Relaxed structures from a DFT study of an O vacancy holding one H in amorphous In-Zn oxide (In:Zn = 1:2)

They can include metastable forms and reference structures, such as a clean host or a free molecule. Learned potentials proposed many of the starting structures, and made any amorphous part.

A periodic cell (HIn24O83Zn48, charge +1), relaxed in HSE06:
156
Lattice="12.5277 0 0 0 12.5277 0 0 0 12.5277" pbc="T T T"
Zn 0.387 5.572 0.131
Zn 10.694 7.621 0.086
In 5.297 1.149 0.298
O 1.995 6.851 0.442
O 10.69 11.776 0.418
O 7.484 0.914 0.574
O 5.971 3.216 0.6
O 9.271 6.298 0.571
Zn 4.621 7.68 0.567
O 6.669 8.384 0.599
O 1.298 12.356 0.792
In 8.112 2.942 1.026
O 11.454 9.099 0.961
In 2.77 2.9 1.29
O 7.935 10.81 1.309
Zn 12.12 0.184 1.55
Zn 5.405 4.84 1.63
O 10.993 1.759 1.695
In 0.905 9.586 1.743
Zn 12.191 3.354 1.879
O 2.96 10.429 1.927
O 3.967 1.203 2.042
O 0.06 5.305 2.047
Zn 10.335 10.514 1.951
O 3.57 4.552 2.295
Zn 7.61 9.141 2.316
Zn 2.494 12.349 2.315
O 1.207 2.249 2.409
Zn 8.636 5.865 2.392
O 4.091 7.488 2.411
In 7.777 0.083 2.485
In 2.208 6.316 2.477
O 6.781 5.749 2.572
O 12.201 11.021 2.718
O 8.307 2.227 3.044
O 1.613 8.313 3.223
O 9.376 9.364 3.212
Zn 3.527 9.134 3.299
O 6.01 12.263 3.348
O 9.543 12.239 3.446
Zn 5.62 6.993 3.492
In 10.294 1.69 3.809
O 9.896 5.971 3.777
O 6.477 8.719 3.771
In 4.702 1.28 4.013
O 5.658 3.094 4.012
O 11.799 3.239 4.107
In 12.033 5.431 4.11
Zn 10.307 7.951 4.053
Zn 4.039 4.213 4.181
O 1.86 12.495 4.219
O 1.661 5.454 4.324
In 1.072 1.991 4.484
Zn 9.184 10.796 4.662
Zn 5.753 10.898 4.67
In 12.442 11.362 4.696
O 3.132 2.598 4.942
In 7.506 3.016 4.884
O 4.514 5.98 5.03
O 11.9 7.438 4.957
O 4.166 9.765 5.019
Zn 1.018 8.411 5.095
O 11.681 0.689 5.206
Zn 7.472 8.723 5.387
O 7.584 4.964 5.642
O 4.604 12.475 5.619
O 9.466 2.55 5.66
O 9.171 7.947 5.736
O 7.486 10.727 5.715
O 1.129 10.199 5.809
In 2.853 11.374 5.843
Zn 2.616 5.933 5.907
O 10.681 10.604 5.883
In 9.358 5.895 6.001
Zn 11.373 3.174 6.24
O 11.25 5.135 6.188
In 5.986 5.966 6.44
O 0.787 2.592 6.534
O 6.888 1.888 6.599
O 1.566 7.348 6.709
O 6.397 7.975 6.834
Zn 4.682 8.915 6.812
Zn 10.847 12.337 6.82
In 2.804 2.746 7.011
Zn 12.257 6.677 7.02
Zn 10.166 9.045 6.982
Zn 5.43 0.645 7.18
Zn 8.844 1.936 7.448
O 2.131 0.347 7.475
O 2.912 4.802 7.481
O 3.416 10.15 7.599
In 7.735 11.224 7.753
O 9.264 0.071 7.975
Zn 6.21 3.131 7.993
O 4.474 2.153 8.097
O 11.051 2.366 8.137
O 8.922 6.357 8.146
Zn 2.365 8.34 8.118
O 6.035 5.04 8.236
O 11.428 8.19 8.188
O 4.176 7.554 8.348
O 8.705 9.512 8.303
In 0.439 1.427 8.391
O 12.077 12.019 8.376
Zn 7.625 7.842 8.453
O 5.944 11.823 8.471
O 12.196 5.443 8.742
In 2.257 11.302 8.834
O 7.962 2.943 8.946
Zn 1.524 5.029 8.946
Zn 4.176 5.591 8.852
Zn 12.076 9.929 8.892
Zn 11.006 3.925 9.134
Zn 8.132 4.891 9.129
O 1.724 2.935 9.319
O 1.383 9.462 9.405
In 10.778 6.78 9.686
Zn 10.545 12.46 9.661
Zn 4.818 8.162 10.045
In 3.727 2.241 10.064
O 2.358 6.412 10.093
O 6.707 8.037 10.171
Zn 9.16 9.723 10.226
Zn 5.208 12.143 10.198
O 3.135 12.483 10.237
O 4.198 4.248 10.304
O 9.9 4.907 10.319
O 10.92 10.581 10.304
Zn 7.769 1.672 10.398
O 5.85 1.445 10.711
O 0.112 1.243 10.836
O 9.543 1.065 10.931
O 7.904 11.037 10.903
O 7.321 5.172 10.999
O 9.491 7.96 10.96
Zn 0.767 3.066 11.15
In 1.568 8.02 11.218
O 12.139 6.948 11.405
Zn 5.639 4.302 11.518
H 7.97 4.614 11.453
O 3.88 8.771 11.595
Zn 1.803 0.479 11.654
Zn 3.116 5.479 11.71
In 7.713 7.134 11.783
Zn 11.834 10.461 11.995
Zn 11.002 1.721 12.106
O 3.342 1.828 12.076
O 4.987 11.532 12.126
O 1.253 9.854 12.18
Zn 8.918 12.134 12.215
O 11.67 3.64 12.261
O 1.813 4.134 12.335
Zn 9.96 4.543 12.264
In 6.617 10.278 12.289
O 4.91 5.885 12.471
Zn 3.276 10.433 12.515

A periodic cell (HIn24O83Zn48, charge +1), relaxed in r2SCAN:
156
Lattice="12.5277 0 0 0 12.5277 0 0 0 12.5277" pbc="T T T"
Zn 10.655 7.57 0.036
In 5.333 1.097 0.256
O 1.942 6.811 0.388
O 10.68 11.723 0.432
O 5.81 3.18 0.53
Zn 4.578 7.718 0.528
O 7.55 1.01 0.586
O 6.559 8.434 0.561
O 9.114 6.513 0.655
O 1.386 12.355 0.716
O 11.491 9.03 0.919
O 11.182 1.895 1.157
H 10.232 1.902 1.339
In 2.754 2.76 1.27
In 7.836 3.277 1.291
Zn 12.175 0.139 1.376
O 7.892 10.81 1.356
Zn 5.191 4.827 1.485
In 0.947 9.48 1.684
O 12.507 5.278 1.913
O 3.008 10.34 1.873
Zn 10.403 10.436 1.889
O 3.969 1.118 2.007
Zn 12.273 3.377 1.991
Zn 7.654 9.1 2.246
O 3.478 4.456 2.318
Zn 2.515 12.245 2.283
O 1.151 2.103 2.398
O 6.814 5.195 2.445
In 2.155 6.229 2.397
O 4.169 7.365 2.395
In 7.85 0.143 2.474
Zn 8.463 6.154 2.489
O 12.269 11.017 2.617
O 8.38 2.286 3.163
O 1.698 8.246 3.185
O 9.427 9.446 3.195
Zn 3.606 9.033 3.252
O 6.072 12.314 3.344
Zn 5.651 6.6 3.409
O 9.635 12.374 3.482
O 7.089 7.863 3.553
O 9.824 6.016 3.794
O 11.733 3.21 3.941
In 4.661 1.258 3.986
In 11.931 5.456 4.035
Zn 10.291 7.99 4.043
O 5.64 3.047 4.054
In 10.244 1.752 4.191
Zn 4.024 4.149 4.187
O 1.905 12.46 4.171
O 1.559 5.381 4.255
In 1.026 1.969 4.516
Zn 9.24 10.837 4.605
In 12.48 11.324 4.61
Zn 5.807 11.051 4.74
O 11.925 7.478 4.846
O 3.087 2.552 4.933
O 4.352 9.744 4.905
In 7.476 3.081 4.969
O 4.492 5.92 4.985
Zn 1.059 8.381 5.03
Zn 7.486 8.65 5.247
O 11.78 0.666 5.256
O 7.473 5.053 5.63
O 7.534 10.659 5.614
O 4.647 12.474 5.63
O 9.218 7.993 5.745
O 1.175 10.163 5.745
Zn 2.555 5.851 5.816
O 10.736 10.605 5.817
In 2.89 11.356 5.768
O 9.518 2.766 5.884
In 9.291 5.922 6.015
O 11.24 5.216 6.111
O 0.732 2.667 6.541
In 5.869 6.033 6.516
Zn 11.416 3.401 6.636
O 1.579 7.314 6.637
O 6.992 1.865 6.652
O 6.431 8.044 6.77
Zn 4.751 8.984 6.796
Zn 10.966 12.262 6.83
In 2.806 2.712 7.03
Zn 12.268 6.685 6.973
Zn 10.214 9.079 6.953
Zn 5.499 0.666 7.181
O 2.146 0.389 7.363
O 2.947 4.805 7.416
O 3.407 10.138 7.508
Zn 8.959 2.007 7.626
In 7.795 11.244 7.67
O 9.365 0.073 7.921
O 4.562 2.168 8.04
Zn 6.283 3.172 7.999
Zn 2.397 8.311 8.028
O 8.877 6.396 8.135
O 11.462 8.178 8.124
O 6.024 5.064 8.291
O 4.209 7.529 8.271
O 8.776 9.56 8.28
In 0.462 1.413 8.407
O 11.094 2.428 8.354
Zn 7.646 7.914 8.415
O 5.962 11.738 8.378
O 12.195 11.915 8.355
O 12.192 5.423 8.66
In 2.17 11.299 8.72
Zn 1.51 5.029 8.835
Zn 4.138 5.568 8.894
Zn 12.093 9.857 8.895
O 7.968 2.982 9.03
O 1.889 2.908 9.192
Zn 8.11 4.962 9.267
O 1.417 9.399 9.34
Zn 11.205 3.912 9.594
In 10.742 6.797 9.613
Zn 10.563 12.381 9.612
In 3.884 2.193 10.027
O 2.383 6.338 10.036
Zn 4.797 8.199 9.972
O 6.687 8.269 10.102
Zn 5.233 12.043 10.114
O 3.208 12.404 10.099
Zn 9.136 9.758 10.227
O 4.23 4.216 10.332
O 9.844 5.034 10.337
O 10.939 10.557 10.285
Zn 7.791 1.697 10.462
O 0.304 1.133 10.658
O 5.891 1.339 10.662
O 9.611 1.062 10.846
O 9.462 7.998 10.918
O 7.957 11.143 10.902
Zn 1.109 2.982 11.022
O 7.404 5.246 11.11
In 1.57 7.983 11.151
O 12.124 6.97 11.324
Zn 5.764 4.403 11.433
Zn 1.929 0.337 11.546
O 11.878 3.726 11.458
O 3.803 8.73 11.516
Zn 11.171 1.924 11.608
Zn 3.093 5.429 11.695
In 7.616 7.209 11.707
O 3.349 1.745 12.005
Zn 11.842 10.397 11.963
Zn 9.179 4.722 12.118
O 1.255 9.85 12.121
O 4.968 11.508 12.072
In 6.65 10.318 12.246
Zn 8.965 12.244 12.213
O 1.85 4.075 12.4
O 4.857 5.922 12.417
Zn 3.269 10.415 12.44
Zn 0.261 5.437 12.462

A periodic cell (HIn24O83Zn48, charge +1), relaxed in HSE06:
156
Lattice="12.5277 0 0 0 12.5277 0 0 0 12.5277" pbc="T T T"
Zn 10.678 7.554 0.013
In 5.33 1.105 0.278
O 1.922 6.774 0.395
O 10.685 11.688 0.418
Zn 4.622 7.697 0.539
O 7.547 0.955 0.599
O 5.903 3.194 0.594
O 9.184 6.41 0.585
O 6.627 8.419 0.573
O 1.396 12.368 0.73
O 11.471 9.012 0.928
O 11.255 1.861 1.148
In 7.977 3.027 1.088
In 2.82 2.815 1.29
O 7.955 10.827 1.303
Zn 12.168 0.068 1.353
H 10.321 1.841 1.373
Zn 5.344 4.852 1.589
In 0.917 9.503 1.697
O 12.49 5.255 1.924
O 2.961 10.385 1.902
Zn 10.363 10.401 1.883
O 3.999 1.141 2.028
Zn 12.326 3.35 2.014
O 3.548 4.499 2.312
Zn 7.587 9.15 2.281
Zn 2.505 12.302 2.309
O 1.254 2.155 2.436
Zn 8.599 5.884 2.361
In 2.185 6.257 2.405
O 4.082 7.44 2.376
In 7.844 0.094 2.491
O 6.754 5.658 2.579
O 12.229 10.997 2.64
O 8.43 2.27 3.096
O 1.625 8.257 3.179
O 9.366 9.386 3.183
Zn 3.535 9.084 3.271
O 6.073 12.272 3.336
Zn 5.614 6.943 3.466
O 9.625 12.346 3.477
O 6.476 8.672 3.728
O 9.849 5.969 3.759
In 4.716 1.25 4.001
O 5.694 3.044 3.967
O 11.761 3.171 3.956
In 11.96 5.441 4.036
Zn 10.272 7.944 4.017
In 10.266 1.717 4.167
Zn 4.093 4.17 4.173
O 1.574 5.417 4.247
O 1.873 12.471 4.202
In 1.086 1.964 4.522
Zn 9.212 10.809 4.605
Zn 5.761 10.891 4.632
In 12.462 11.335 4.62
In 7.504 3.053 4.913
O 11.889 7.453 4.874
O 3.156 2.576 4.964
O 4.498 5.954 5.001
Zn 1.015 8.396 5.037
O 4.177 9.758 4.972
O 11.755 0.654 5.267
Zn 7.465 8.719 5.344
O 7.522 5.002 5.619
O 7.516 10.733 5.642
O 4.629 12.444 5.595
O 9.16 7.947 5.693
O 9.509 2.716 5.836
Zn 2.58 5.893 5.815
O 1.136 10.178 5.753
O 10.707 10.579 5.81
In 2.859 11.358 5.814
In 9.312 5.893 6.01
O 11.241 5.174 6.098
O 0.78 2.621 6.527
In 5.929 5.995 6.463
O 6.947 1.877 6.586
Zn 11.443 3.342 6.581
O 1.572 7.331 6.639
O 6.387 8.004 6.801
Zn 4.685 8.928 6.778
Zn 10.922 12.243 6.824
Zn 10.162 9.041 6.926
In 2.818 2.758 7.045
Zn 12.258 6.686 6.958
Zn 5.464 0.648 7.141
O 2.136 0.324 7.432
O 2.938 4.828 7.424
Zn 8.917 1.984 7.561
O 3.407 10.133 7.555
In 7.764 11.249 7.671
O 9.318 0.073 7.919
Zn 6.264 3.152 7.96
Zn 2.368 8.322 8.049
O 4.545 2.152 8.051
O 8.852 6.392 8.094
O 11.43 8.19 8.114
O 6.017 5.047 8.238
O 8.724 9.546 8.25
O 11.143 2.416 8.318
O 4.174 7.542 8.316
In 0.483 1.379 8.409
Zn 7.609 7.891 8.429
O 5.976 11.8 8.41
O 12.123 11.936 8.357
O 12.213 5.455 8.642
Zn 1.528 5.072 8.849
In 2.247 11.276 8.798
Zn 4.163 5.573 8.882
Zn 12.094 9.884 8.863
O 7.959 2.963 8.974
O 1.906 2.902 9.193
Zn 8.099 4.948 9.227
O 1.401 9.417 9.37
Zn 11.242 3.915 9.534
In 10.759 6.799 9.601
Zn 10.536 12.366 9.595
In 3.895 2.219 10.04
Zn 4.79 8.211 9.995
O 2.39 6.344 10.081
O 6.683 8.234 10.137
O 9.852 5.023 10.239
Zn 9.128 9.725 10.187
Zn 5.263 12.077 10.154
O 3.237 12.408 10.164
O 4.266 4.229 10.337
O 10.919 10.532 10.272
Zn 7.804 1.681 10.396
O 0.329 1.141 10.659
O 5.907 1.373 10.703
O 9.602 1.042 10.855
O 9.462 7.972 10.907
O 7.942 11.103 10.882
Zn 1.096 3.001 11.012
O 7.423 5.227 11.092
In 1.573 7.973 11.184
O 12.133 6.961 11.31
O 11.852 3.723 11.428
Zn 5.777 4.403 11.483
Zn 1.944 0.393 11.579
Zn 11.186 1.904 11.591
O 3.823 8.741 11.56
Zn 3.117 5.422 11.724
In 7.642 7.176 11.71
Zn 11.82 10.35 11.945
O 3.395 1.783 12.028
Zn 9.239 4.692 12.023
O 1.242 9.823 12.149
O 5.011 11.507 12.114
In 6.668 10.294 12.248
Zn 8.971 12.178 12.192
O 1.854 4.057 12.404
Zn 0.286 5.434 12.483
O 4.882 5.894 12.471
Zn 3.284 10.409 12.494

A periodic cell (HIn24O83Zn48, charge +1), relaxed in r2SCAN:
156
Lattice="12.5277 0 0 0 12.5277 0 0 0 12.5277" pbc="T T T"
O 11.092 3.404 0.011
Zn 0.371 5.625 0.073
Zn 10.661 7.447 0.12
In 5.115 1.03 0.15
Zn 10.108 1.745 0.305
O 2.22 6.592 0.264
Zn 4.659 7.825 0.436
O 10.856 11.489 0.402
O 5.244 3.418 0.487
O 6.682 8.401 0.587
O 1.321 12.284 0.647
O 9.256 6.139 0.663
H 9.093 0.607 0.969
O 6.939 1.395 1.022
O 11.579 8.851 1
O 7.922 10.767 0.996
In 2.841 2.93 1.117
Zn 5.01 5.346 1.22
Zn 12.17 0.067 1.47
In 1.011 9.523 1.747
O 3.06 10.375 1.849
In 6.798 3.246 1.939
Zn 12.179 3.376 1.913
Zn 10.496 10.265 1.884
O 3.905 1.155 1.95
O 11.163 1.584 1.983
O 0.079 5.374 1.964
O 3.526 4.598 2.244
Zn 7.598 9.18 2.204
Zn 2.497 12.294 2.198
In 7.731 12.454 2.233
O 1.283 2.364 2.304
O 6.726 5.4 2.288
O 4.252 7.363 2.268
In 2.186 6.271 2.426
Zn 8.725 5.443 2.48
O 12.268 10.933 2.705
O 8.625 3.295 3.027
O 1.822 8.259 3.181
Zn 3.753 9.069 3.208
O 9.338 9.587 3.221
O 5.982 12.057 3.222
Zn 5.77 6.771 3.445
O 6.707 8.406 3.689
O 9.004 0.179 3.821
O 5.835 2.93 3.811
O 9.88 6.087 3.81
In 4.72 1.133 3.878
In 10.27 1.846 3.879
O 11.846 3.355 4.049
Zn 10.241 8.063 4.019
Zn 4.17 4.159 4.063
In 11.998 5.547 4.058
O 1.934 12.52 4.106
O 1.622 5.437 4.284
In 1.161 2.063 4.36
Zn 9.157 11.021 4.703
In 12.501 11.419 4.673
O 3.303 2.573 4.82
O 11.932 7.583 4.809
Zn 5.904 10.984 4.794
O 4.626 5.889 4.927
O 4.329 9.755 4.936
In 7.627 3.143 4.98
Zn 1.102 8.434 5.01
O 11.712 0.733 5.204
Zn 7.513 8.745 5.368
O 7.497 5.118 5.633
O 4.73 12.485 5.598
O 9.227 8.001 5.748
O 1.218 10.214 5.733
In 2.959 11.371 5.726
O 9.563 2.72 5.759
Zn 2.661 5.879 5.8
O 7.544 10.707 5.85
O 10.722 10.67 5.819
In 9.338 5.949 6.045
Zn 11.511 3.281 6.162
O 11.275 5.238 6.168
O 0.901 2.694 6.37
O 6.999 1.951 6.588
In 5.884 6.042 6.578
O 1.656 7.35 6.591
Zn 4.811 9.015 6.806
In 2.955 2.696 6.917
O 6.481 8.031 6.875
Zn 10.265 9.11 6.913
Zn 10.957 12.339 6.856
Zn 12.358 6.717 6.951
Zn 5.597 0.667 7.141
O 2.264 0.399 7.253
O 3.122 4.799 7.337
Zn 9.013 1.936 7.504
O 3.446 10.151 7.52
O 11.182 2.334 8.016
Zn 6.334 3.17 8.024
Zn 2.46 8.327 8.007
In 7.904 11.221 7.97
O 9.464 0.084 8.073
O 4.636 2.154 8.061
O 11.494 8.176 8.114
In 0.575 1.437 8.213
O 8.93 6.338 8.217
O 4.266 7.511 8.254
O 8.877 9.455 8.323
O 12.374 11.884 8.296
O 6.085 5.063 8.368
O 6.007 11.793 8.405
Zn 7.706 7.867 8.504
O 12.362 5.495 8.62
In 2.12 11.304 8.637
Zn 1.621 4.881 8.763
Zn 12.132 9.872 8.845
Zn 11.25 3.943 8.908
Zn 4.183 5.559 8.886
O 1.934 2.893 8.992
O 8.052 2.885 8.969
Zn 8.291 4.818 9.301
O 1.448 9.364 9.338
In 10.852 6.779 9.624
Zn 10.884 0.073 9.868
O 2.423 6.312 9.917
In 3.731 2.214 9.969
Zn 4.889 8.048 9.976
Zn 5.111 12.089 10.043
O 3.092 12.416 10.075
O 10.193 4.839 10.161
Zn 9.355 9.585 10.242
O 6.772 8.241 10.252
O 11.052 10.579 10.293
Zn 7.78 1.595 10.405
O 4.197 4.226 10.388
O 0.114 1.153 10.474
O 5.848 1.378 10.661
O 8.065 11.014 10.662
O 9.516 1.021 11.022
O 9.481 7.812 11.016
In 1.701 7.944 11.086
O 7.706 4.828 11.226
Zn 5.857 4.331 11.347
Zn 0.09 2.792 11.436
O 12.208 6.96 11.353
O 3.855 8.748 11.442
Zn 1.737 0.422 11.47
Zn 2.898 5.206 11.489
O 3.201 1.737 11.935
In 7.556 6.887 11.863
In 6.681 10.072 11.87
Zn 11.992 10.245 11.944
O 5.023 11.412 11.942
Zn 9.661 4.617 11.996
O 5.386 6.22 12.044
Zn 9.126 11.859 12.115
O 1.431 3.959 12.157
O 1.343 9.714 12.172
Zn 3.306 10.426 12.402

A periodic cell (HIn24O83Zn48, charge +1), relaxed in HSE06:
156
Lattice="12.5277 0 0 0 12.5277 0 0 0 12.5277" pbc="T T T"
O 11.08 3.416 0.009
In 5.121 1.064 0.148
Zn 0.39 5.625 0.09
Zn 10.655 7.456 0.107
Zn 10.117 1.742 0.296
O 2.223 6.593 0.274
Zn 4.671 7.816 0.441
O 10.864 11.489 0.421
O 5.284 3.426 0.482
O 6.697 8.401 0.58
O 9.245 6.149 0.652
O 1.349 12.298 0.65
H 9.043 0.632 0.924
O 11.578 8.845 1.012
O 6.911 1.39 1.068
In 2.827 2.923 1.127
O 7.919 10.762 1.078
Zn 5.026 5.333 1.225
Zn 12.187 0.055 1.468
In 1.009 9.521 1.751
Zn 12.178 3.371 1.924
Zn 10.508 10.264 1.9
O 3.048 10.371 1.863
O 3.908 1.172 1.955
O 11.172 1.577 1.976
In 6.794 3.243 1.954
O 0.087 5.37 1.981
O 3.522 4.588 2.229
Zn 7.618 9.152 2.229
Zn 2.51 12.296 2.211
O 1.287 2.367 2.317
O 6.729 5.386 2.308
O 4.242 7.354 2.272
In 7.71 12.458 2.255
In 2.187 6.262 2.425
Zn 8.737 5.438 2.473
O 12.285 10.926 2.716
O 8.618 3.28 3.017
O 1.799 8.242 3.166
Zn 3.729 9.057 3.211
O 9.365 9.545 3.23
O 5.967 12.084 3.24
Zn 5.762 6.765 3.437
O 6.694 8.396 3.694
O 9.037 0.147 3.779
O 5.834 2.925 3.813
O 9.908 6.063 3.805
In 4.713 1.142 3.885
In 10.275 1.824 3.86
Zn 10.261 8.028 4.036
O 1.931 0 4.117
O 11.854 3.336 4.051
Zn 4.165 4.154 4.051
In 12.016 5.52 4.074
O 1.637 5.447 4.283
In 1.176 2.051 4.359
Zn 9.171 10.995 4.681
In 12.494 11.427 4.674
O 3.307 2.577 4.837
Zn 5.861 10.971 4.775
O 4.635 5.873 4.935
O 11.941 7.539 4.861
O 4.303 9.742 4.943
In 7.63 3.139 4.962
Zn 1.102 8.427 5.007
O 11.702 0.725 5.194
Zn 7.511 8.715 5.368
O 7.535 5.104 5.609
O 4.697 12.482 5.593
O 9.549 2.681 5.721
O 1.212 10.217 5.697
In 2.939 11.367 5.743
Zn 2.672 5.908 5.801
O 9.228 7.978 5.751
O 7.526 10.685 5.792
O 10.721 10.664 5.822
In 9.361 5.936 6.041
Zn 11.507 3.232 6.138
O 11.272 5.198 6.175
O 0.917 2.656 6.359
In 5.933 6.017 6.536
O 6.96 1.971 6.558
O 1.665 7.366 6.598
Zn 4.779 8.978 6.802
In 2.943 2.734 6.921
Zn 12.343 6.741 6.932
O 6.461 8.002 6.861
Zn 10.241 9.105 6.923
Zn 10.936 12.34 6.858
Zn 5.564 0.675 7.132
O 2.231 0.354 7.287
O 3.097 4.814 7.342
Zn 8.968 1.928 7.463
O 3.438 10.155 7.518
In 7.874 11.216 7.861
O 9.382 0.086 7.982
O 11.201 2.341 8.001
Zn 6.315 3.166 8.016
Zn 2.444 8.332 8.034
O 4.605 2.157 8.06
O 11.48 8.197 8.13
In 0.58 1.435 8.219
O 8.927 6.323 8.188
O 6.058 5.059 8.318
O 4.253 7.546 8.293
O 8.83 9.474 8.309
O 12.307 11.926 8.335
O 6.026 11.818 8.403
Zn 7.7 7.849 8.491
O 12.367 5.534 8.605
In 2.169 11.303 8.676
Zn 11.25 3.984 8.834
Zn 1.619 4.907 8.765
O 8.043 2.89 8.942
Zn 4.186 5.584 8.863
Zn 12.136 9.891 8.865
O 1.933 2.9 8.982
Zn 8.313 4.814 9.291
O 1.451 9.399 9.36
In 10.873 6.791 9.632
Zn 10.95 0.06 9.897
O 2.411 6.333 9.933
In 3.725 2.239 9.966
Zn 4.905 8.085 10.001
O 10.214 4.85 10.135
Zn 5.152 12.12 10.06
O 3.122 12.432 10.092
O 6.789 8.204 10.24
Zn 9.314 9.599 10.223
O 11.039 10.558 10.313
Zn 7.819 1.576 10.362
O 4.205 4.241 10.371
O 0.153 1.176 10.491
O 5.875 1.393 10.671
O 8.054 11.002 10.752
O 9.557 1.008 10.985
O 9.495 7.815 10.993
In 1.708 7.946 11.114
O 7.712 4.859 11.198
Zn 5.864 4.347 11.343
Zn 0.079 2.813 11.449
O 12.215 6.958 11.365
Zn 1.759 0.452 11.479
Zn 2.901 5.21 11.481
O 3.853 8.761 11.467
In 7.56 6.903 11.835
O 3.226 1.771 11.934
Zn 9.667 4.644 11.969
In 6.683 10.119 11.968
Zn 11.967 10.212 11.961
O 5.031 11.433 11.968
O 5.394 6.22 12.059
Zn 9.145 11.875 12.132
O 1.445 3.96 12.167
O 1.333 9.703 12.191
Zn 3.305 10.433 12.424
